Relaxed crystal structures

Ti4GeSi7 (P-1), relaxed in r2SCAN:
{"group": "P-1", "cell": {"a": 7.152, "b": 7.91, "c": 7.931, "alpha": 89.77, "beta": 63.2, "gamma": 63.12}, "sites": [["Ti", "2i", 0.0044, 0.2903, 0.4467], ["Ti", "2i", 0.2472, 0.7085, 0.0511], ["Ti", "2i", 0.2579, 0.29, 0.9482], ["Ti", "2i", 0.4922, 0.7085, 0.553], ["Ge", "2i", 0.0746, 0.3806, 0.7202], ["Si", "2i", 0.062, 0.9993, 0.6249], ["Si", "2i", 0.175, 0.6223, 0.7817], ["Si", "2i", 0.1875, -0.0003, 0.8752], ["Si", "2i", 0.3129, 0.9994, 0.1247], ["Si", "2i", 0.3279, 0.3776, 0.2205], ["Si", "2i", 0.4295, 0.6127, 0.2782], ["Si", "2i", 0.4366, 0.0002, 0.3748]]}

Ti3V2Ge3 (P63/mcm), relaxed in r2SCAN:
{"group": "P6_3/mcm", "cell": {"a": 7.443, "c": 5.051}, "sites": [["Ti", "6g", 0.2483, 0, 0.25], ["V", "4d", "1/3", "2/3", 0], ["Ge", "6g", 0.6072, 0, 0.25]]}

Sc2Ti3Ge4 (P21/c), relaxed in r2SCAN:
{"group": "P2_1/c", "cell": {"a": 6.981, "b": 6.984, "c": 6.785, "beta": 109.83}, "sites": [["Sc", "4e", 0.3106, 0.1733, 0.44], ["Ti", "2a", 0, 0, 0], ["Ti", "4e", 0.2476, 0.6748, 0.2543], ["Ge", "4e", 0.0113, 0.1328, 0.6375], ["Ge", "4e", 0.4185, 0.5362, 0.6514]]}

Sc2Ti3Ge4 (Pnma), relaxed in r2SCAN:
{"group": "Pnma", "cell": {"a": 6.818, "b": 13.148, "c": 6.956}, "sites": [["Sc", "8d", 0.509, 0.0955, 0.1765], ["Ti", "4c", 0.1738, 0.25, -0.0082], ["Ti", "8d", 0.3468, 0.126, 0.67], ["Ge", "4c", 0.8134, 0.25, 0.1432], ["Ge", "4c", 0.5455, 0.25, 0.8793], ["Ge", "8d", 0.6845, 0.0402, 0.5392]]}

Ti4TaGe3 (I4/mcm), relaxed in r2SCAN:
{"group": "I4/mcm", "cell": {"a": 9.994, "c": 5.168}, "sites": [["Ti", "16k", 0.0766, 0.2215, 0], ["Ta", "4b", 0, 0.5, 0.25], ["Ge", "4a", 0, 0, 0.25], ["Ge", "8h", 0.1653, 0.6653, 0]]}

Ti4TaGe3 (P-31m), relaxed in r2SCAN:
{"group": "P-31m", "cell": {"a": 7.58, "c": 5.243}, "sites": [["Ti", "6k", 0.2551, 0, 0.2407], ["Ti", "2d", "1/3", "2/3", 0.5], ["Ta", "2c", "1/3", "2/3", 0], ["Ge", "6k", 0.6141, 0, 0.2579]]}

Ti4AlGe7 (I-4m2), relaxed in r2SCAN:
{"group": "I-4m2", "cell": {"a": 3.668, "c": 28.391}, "sites": [["Ti", "4e", 0, 0, 0.1774], ["Ti", "4f", 0, 0.5, 0.0746], ["Al", "2a", 0, 0, 0], ["Ge", "2b", 0, 0, 0.5], ["Ge", "2c", 0, 0.5, 0.25], ["Ge", "2d", 0, 0.5, 0.75], ["Ge", "4e", 0, 0, 0.3458], ["Ge", "4f", 0, 0.5, 0.5902]]}

Ti4AlGe7 (I-4m2), relaxed in PBEsol:
{"group": "I-4m2", "cell": {"a": 3.653, "c": 28.024}, "sites": [["Ti", "4e", 0, 0, 0.177], ["Ti", "4f", 0, 0.5, 0.0752], ["Al", "2a", 0, 0, 0], ["Ge", "2b", 0, 0, 0.5], ["Ge", "2c", 0, 0.5, 0.25], ["Ge", "2d", 0, 0.5, 0.75], ["Ge", "4e", 0, 0, 0.3449], ["Ge", "4f", 0, 0.5, 0.5899]]}
